Relaxed surfaces of Cs2VSe3 (Cmcm)

Miller indices refer to the conventional cell with roughly a = 13.1 Å, b = 9.6 Å, c = 6.7 Å. A slab's termination, or an adsorbate's site, needn't be the most stable one. Unless it was free, the lattice is the bulk crystal's, which may come from another functional.

A (001) slab (8 Cs, 12 Se and 4 V atoms, net moment 4 μB), relaxed in r2SCAN:
24
Lattice="7.9671 0 0 -2.3187 7.6222 0 0 0 30.0513" pbc="T T F"
Se 5.415 7.357 8.209
Cs 5.958 3.789 9.352
Cs 2.258 6.279 9.838
V 0.51 0.636 10.135
Se 1.852 2.518 10.079
Se 6.631 1.005 11.613
Se -0.969 6.552 11.579
Cs 3.495 1.366 13.311
Se 3.777 5.148 13.322
V 5.167 6.966 13.313
Cs 0.291 3.722 13.378
Se 6.67 0.944 15.036
Se -1.021 6.678 15.015
V 0.481 0.657 16.739
Se 1.871 2.475 16.729
Cs 5.357 3.9 16.674
Cs 2.153 6.256 16.74
Se -0.982 6.617 18.439
Se 6.618 1.07 18.472
V 5.139 6.986 19.917
Se 3.796 5.105 19.973
Cs 3.39 1.343 20.213
Cs -0.31 3.833 20.699
Se 0.234 0.265 21.842

A (001) slab (8 Cs, 12 Se and 4 V atoms, net moment 4 μB), relaxed in r2SCAN with the first 12 atoms held:
24
Lattice="7.9671 0 0 -2.3187 7.6222 0 0 0 28.3424" pbc="T T F"
Se 6.667 0.964 11.608
Se -1.018 6.659 11.608
Cs 3.494 1.351 13.317
Cs 0.276 3.736 13.317
Se 3.802 5.13 13.317
V 5.173 6.98 13.317
Se 6.667 0.964 15.026
Se -1.018 6.659 15.026
V 0.476 0.642 16.735
Se 1.847 2.492 16.735
Cs 5.373 3.887 16.735
Cs 2.155 6.271 16.735
Se 6.842 1.067 8.285
Se -0.97 6.857 8.285
Cs 5.458 3.904 9.792
Cs 2.146 6.358 9.792
V 0.524 0.707 9.875
Se 1.867 2.519 10.147
Se 6.617 1.069 18.51
Se -0.903 6.642 18.51
V 4.953 6.683 19.68
Cs 3.56 1.295 20.085
Cs 0.203 3.783 20.085
Se 3.596 4.853 20.2

A (111) slab (12 Cs, 18 Se and 6 V atoms, net moment 6 μB), relaxed in r2SCAN:
36
Lattice="7.9671 0 0 2.3187 10.2384 0 0 0 30.9065" pbc="T T F"
Se 7.415 4.276 8.008
Cs 4.66 6.61 8.288
Cs 0.433 0.951 9.098
Se 9.153 7.527 9.523
V 8.362 5.283 9.801
Se 5.915 9.736 10.075
Se 1.844 3.947 11.007
Se 6.6 6.075 11.192
V 7.439 8.449 11.187
Cs 5.275 2.762 11.501
Se 9.231 9.875 12.153
Cs 3.433 7.062 12.517
Cs 2.133 1.004 13.393
Se 6.706 8.434 13.565
Cs 8.273 5.233 14.227
V 8.475 9.831 14.56
Se 6.853 1.959 14.705
Se 3.674 4.081 15.178
Se 1.974 8.5 15.729
Se 4.444 0.383 16.201
V 5.14 2.75 16.346
Cs 5.343 7.348 16.679
Se 6.91 4.146 17.342
Cs 1.197 1.339 17.514
Cs 2.216 5.519 18.39
Se 4.385 2.705 18.753
Cs 8.34 9.819 19.406
V 6.176 4.132 19.72
Se 7.016 6.506 19.715
Se 3.804 8.634 19.9
Se 7.701 2.844 20.832
V 5.254 7.298 21.105
Se 4.462 5.054 21.383
Cs 2.897 1.391 21.808
Cs 8.955 5.971 22.619
Se 6.2 8.305 22.899

A (112) slab (16 Cs, 24 Se and 8 V atoms, net moment 8 μB), relaxed in r2SCAN with the first 16 atoms held:
48
Lattice="7.9671 0 0 -3.3297 16.7068 0 0 0 28.9164" pbc="T T F"
Cs -1.175 14.481 12.346
V -0.476 5.48 12.636
V 2.794 12.662 13.162
Cs 3.494 3.662 13.452
Se 4.166 10.974 13.919
Se 1.3 6.473 14.064
Se 3.619 14.826 14.064
Cs 0.276 1.486 14.427
Cs -0.276 9.701 14.489
Se 6.667 4.714 14.852
Se 1.018 13.068 14.852
Se 3.802 0.214 14.998
Cs 4.473 7.526 15.465
V 1.843 15.232 15.755
V 0.476 5.707 16.28
Cs -2.155 13.414 16.57
Se -0.412 2.584 8.245
Cs -2.638 15.836 8.258
Se 2.513 10.762 8.414
Se 0.381 14.047 8.932
Cs 4.786 4.742 9.201
Cs -1.911 10.946 9.617
V 1.86 12.478 9.728
V 0.455 2.911 10.306
Se 1.287 5.089 10.815
Se 3.706 13.455 10.883
Se 1.859 1.233 11.047
Cs 2.031 16.64 11.242
Cs 2.579 8.494 11.317
Se 6.614 3.26 11.816
Se 0.971 11.623 11.77
Se 6.08 7.136 11.906
Se 1.887 4.051 17.011
Se 1.353 7.927 17.1
Se 3.666 16.271 17.147
Cs 5.388 2.694 17.6
Cs 2.607 11.255 17.675
Se -1.859 9.954 17.869
Se 0.931 14.439 18.033
Se 6.68 6.098 18.102
V -0.455 8.276 18.61
V 2.777 15.417 19.188
Cs 1.911 0.242 19.299
Cs 3.181 6.446 19.716
Se 4.256 13.847 19.985
Se 5.454 0.425 20.503
Se 0.412 8.604 20.671
Cs -0.691 12.058 20.658

A (201) slab (12 Cs, 18 Se and 6 V atoms, net moment 6 μB), relaxed in r2SCAN:
36
Lattice="9.487 0 0 -4.7435 9.3648 0 0 0 29.8097" pbc="T T F"
Cs 2.87 2.254 8.386
Se -0.236 4.133 8.688
Se -0.157 8.256 8.947
Se 2.995 6.008 9.491
V 0.706 6.074 9.474
Cs 7.849 0.473 9.587
Cs 6.284 5.171 10.489
Se 4.902 1.685 11.254
Se -3.115 8.96 11.341
V -0.819 8.761 11.351
Se -0.063 6.385 11.696
Cs 1.614 3.284 12.198
Cs 3.175 7.443 12.949
V 5.565 1.898 13.7
Se 4.713 4.212 13.719
Se -0.042 8.953 13.718
Se 7.859 1.895 13.753
Cs -1.589 5.652 14.757
Cs 1.589 0.567 15.053
Se 4.774 2.006 16.091
Se 1.628 4.323 16.057
V 3.922 4.321 16.11
Se 4.785 6.63 16.092
Cs 1.569 8.14 16.861
Cs 7.873 2.934 17.612
Se 4.806 9.198 18.114
Se -1.628 6.623 18.468
V 5.562 6.822 18.459
Se 4.584 4.533 18.556
Cs 3.203 1.047 19.321
Cs 1.638 5.745 20.223
V 8.781 0.144 20.336
Se 6.492 0.21 20.319
Se 4.9 7.327 20.863
Se 0.236 2.086 21.122
Cs 6.617 3.964 21.424
